Relaxed structures: P4/nmm LiOH(001) on F-43m LiZnN(100)

2 cells of LiOH(001) on 2 of LiZnN(100), with [100] along [01-1]; the film is strained by −1.9% and −1.9% in the plane and +1.8% along its normal. The learned potential PET-MAD placed the film on the substrate, for up to three pairs of terminations. DFT then relaxed up to 6 Å on each side of the interface, with the rest of the substrate held and the rest of the film rigid, and the same atoms of each slab alone.

The interface (20 H, 38 Li, 18 N, 20 O and 18 Zn atoms), relaxed in r2SCAN+rVV10:
114
Lattice="0 3.4364 0 -6.8727 0 0 0 0 56" pbc="T T F"
Li -2.584 1.721 6.96
Zn -6.837 3.434 7.237
N -1.731 0.001 7.83
N -5.161 0.001 7.996
Li -3.397 0.001 8.91
Zn -5.077 1.72 8.981
Zn -1.603 1.719 9.164
Li -6.679 0.001 9.481
N -3.39 1.719 10.294
N -6.864 1.72 10.438
Zn -3.425 0 11.493
Li -5.137 1.718 11.519
Li -1.724 1.718 11.577
Zn -0.004 0 11.691
N -5.154 0 12.793
N -1.718 0 12.793
Li -3.436 0 14.008
Li 0 0 14.008
Zn -5.154 1.718 14.008
Zn -1.718 1.718 14.008
N -3.436 1.718 15.223
N 0 1.718 15.223
Zn -3.436 0 16.438
Zn 0 0 16.438
Li -5.154 1.718 16.438
Li -1.718 1.718 16.438
N -5.154 0 17.653
N -1.718 0 17.653
Li -3.436 0 18.868
Li 0 0 18.868
Zn -5.154 1.718 18.868
Zn -1.718 1.718 18.868
N -3.436 1.718 20.083
N 0 1.718 20.083
Zn -3.436 0 21.297
Zn 0 0 21.297
Li -5.154 1.718 21.297
Li -1.718 1.718 21.297
N -5.154 0 22.512
N -1.718 0 22.512
Li -3.443 0 23.696
Zn -5.169 1.72 23.746
Zn -1.707 1.719 23.692
Li -6.87 0.002 23.767
N -3.439 1.716 24.917
N -0.005 1.732 24.956
Li -1.728 1.733 26.035
Zn -3.436 3.436 26.092
Zn -0.018 0.035 26.227
Li -5.161 1.734 26.248
N -1.754 0.035 27.316
N -5.13 0.108 27.286
H -5.275 2.796 27.97
Zn -1.592 1.78 28.365
Li -3.482 0.212 28.539
H -6.204 1.186 28.794
O -6.646 1.531 29.605
O -2.98 1.585 29.826
Li -6.54 3.238 30.499
Li -4.728 1.571 30.575
Li -3.006 3.252 30.84
Li -1.362 1.506 30.858
O -4.851 3.282 31.435
O -1.236 3.227 31.632
H -4.984 3.295 32.387
H -1.119 3.234 32.584
H -6.506 1.541 33.035
H -3.089 1.544 33.037
O -6.511 1.536 33.996
O -3.075 1.536 33.996
Li -4.793 1.535 34.866
Li -1.357 1.535 34.866
Li -6.511 3.255 34.867
Li -3.075 3.255 34.867
O -4.793 3.254 35.737
O -1.357 3.254 35.737
H -4.793 3.254 36.701
H -1.356 3.254 36.701
H -6.511 1.537 37.191
H -3.075 1.537 37.191
O -6.511 1.536 38.154
O -3.075 1.536 38.154
Li -4.793 1.535 39.024
Li -1.357 1.535 39.024
Li -6.511 3.255 39.025
Li -3.075 3.255 39.025
O -4.793 3.254 39.895
O -1.357 3.254 39.895
H -4.793 3.254 40.859
H -1.356 3.254 40.859
H -6.511 1.537 41.349
H -3.075 1.537 41.349
O -6.511 1.536 42.312
O -3.075 1.536 42.312
Li -4.793 1.535 43.182
Li -1.357 1.535 43.182
Li -6.511 3.255 43.183
Li -3.075 3.255 43.183
O -4.793 3.254 44.053
O -1.357 3.254 44.053
H -4.799 3.249 45.013
H -1.362 3.249 45.013
H -6.538 1.541 45.508
H -3.102 1.541 45.508
O -6.526 1.549 46.468
O -3.09 1.549 46.468
Li -4.81 1.548 47.338
Li -1.373 1.548 47.338
Li -6.527 3.268 47.34
Li -3.09 3.268 47.34
O -4.808 3.266 48.206
O -1.372 3.266 48.206
H -4.809 3.26 49.161
H -1.373 3.26 49.161

The slab of F-43m LiZnN(100) alone (18 Li, 18 N and 18 Zn atoms), relaxed in r2SCAN+rVV10:
54
Lattice="0 3.4364 0 -6.8727 0 0 0 0 35.84" pbc="T T F"
Li -2.584 1.721 7.116
Zn -6.837 3.434 7.393
N -1.731 0.001 7.986
N -5.161 0.001 8.152
Li -3.397 0.001 9.066
Zn -5.077 1.72 9.137
Zn -1.603 1.719 9.32
Li -6.679 0.001 9.637
N -3.39 1.719 10.45
N -6.864 1.72 10.594
Zn -3.425 0 11.649
Li -5.137 1.718 11.675
Li -1.724 1.718 11.733
Zn -0.004 0 11.847
N -5.154 0 12.949
N -1.718 0 12.949
Li -3.436 0 14.164
Li 0 0 14.164
Zn -5.154 1.718 14.164
Zn -1.718 1.718 14.164
N -3.436 1.718 15.379
N 0 1.718 15.379
Zn -3.436 0 16.594
Zn 0 0 16.594
Li -5.154 1.718 16.594
Li -1.718 1.718 16.594
N -5.154 0 17.809
N -1.718 0 17.809
Li -3.436 0 19.024
Li 0 0 19.024
Zn -5.154 1.718 19.024
Zn -1.718 1.718 19.024
N -3.436 1.718 20.238
N 0 1.718 20.238
Zn -3.436 0 21.453
Zn 0 0 21.453
Li -5.154 1.718 21.453
Li -1.718 1.718 21.453
N -5.154 0 22.668
N -1.718 0 22.668
Li -3.401 0 23.826
Li -0.035 3.436 23.825
Zn -1.718 1.718 23.872
Zn -5.155 1.718 23.972
N -3.388 1.717 25.082
N -0.05 1.717 25.081
Zn -6.414 3.435 26.157
Zn -3.897 3.435 26.157
Li -1.719 1.717 26.302
N -5.156 3.435 27.647
Li -6.316 1.715 28.142
Li -3.994 1.717 28.143
N -1.722 1.715 28.246
Zn -1.718 3.433 28.687

The strained slab of P4/nmm LiOH(001) alone (20 H, 20 Li and 20 O atoms), relaxed in r2SCAN+rVV10:
60
Lattice="0 3.4364 0 -6.8727 0 0 0 0 33.6" pbc="T T F"
H -6.524 1.529 6.663
H -3.088 1.529 6.663
O -6.522 1.533 7.619
O -3.086 1.533 7.619
Li -4.805 1.534 8.485
Li -1.369 1.534 8.485
Li -6.523 3.252 8.486
Li -3.087 3.252 8.486
O -4.805 3.252 9.357
O -1.368 3.252 9.357
H -4.815 3.246 10.316
H -1.379 3.246 10.316
H -6.526 1.528 10.813
H -3.09 1.528 10.813
O -6.522 1.531 11.772
O -3.085 1.531 11.772
Li -4.803 1.53 12.642
Li -1.367 1.53 12.642
Li -6.522 3.249 12.643
Li -3.085 3.249 12.643
O -4.804 3.248 13.513
O -1.367 3.248 13.513
H -4.803 3.249 14.477
H -1.367 3.249 14.477
H -6.521 1.531 14.967
H -3.085 1.531 14.967
O -6.522 1.531 15.93
O -3.085 1.531 15.93
Li -4.803 1.53 16.8
Li -1.367 1.53 16.8
Li -6.522 3.249 16.801
Li -3.085 3.249 16.801
O -4.804 3.248 17.671
O -1.367 3.248 17.671
H -4.803 3.249 18.635
H -1.367 3.249 18.635
H -6.521 1.531 19.125
H -3.085 1.531 19.125
O -6.522 1.531 20.088
O -3.085 1.531 20.088
Li -4.803 1.53 20.958
Li -1.367 1.53 20.958
Li -6.522 3.249 20.959
Li -3.085 3.249 20.959
O -4.804 3.248 21.829
O -1.367 3.248 21.829
H -4.809 3.243 22.789
H -1.372 3.243 22.789
H -6.548 1.536 23.284
H -3.112 1.536 23.284
O -6.536 1.544 24.243
O -3.1 1.544 24.243
Li -4.82 1.542 25.114
Li -1.383 1.542 25.114
Li -6.537 3.262 25.116
Li -3.1 3.262 25.116
O -4.818 3.26 25.981
O -1.382 3.26 25.981
H -4.819 3.255 26.937
H -1.383 3.255 26.937
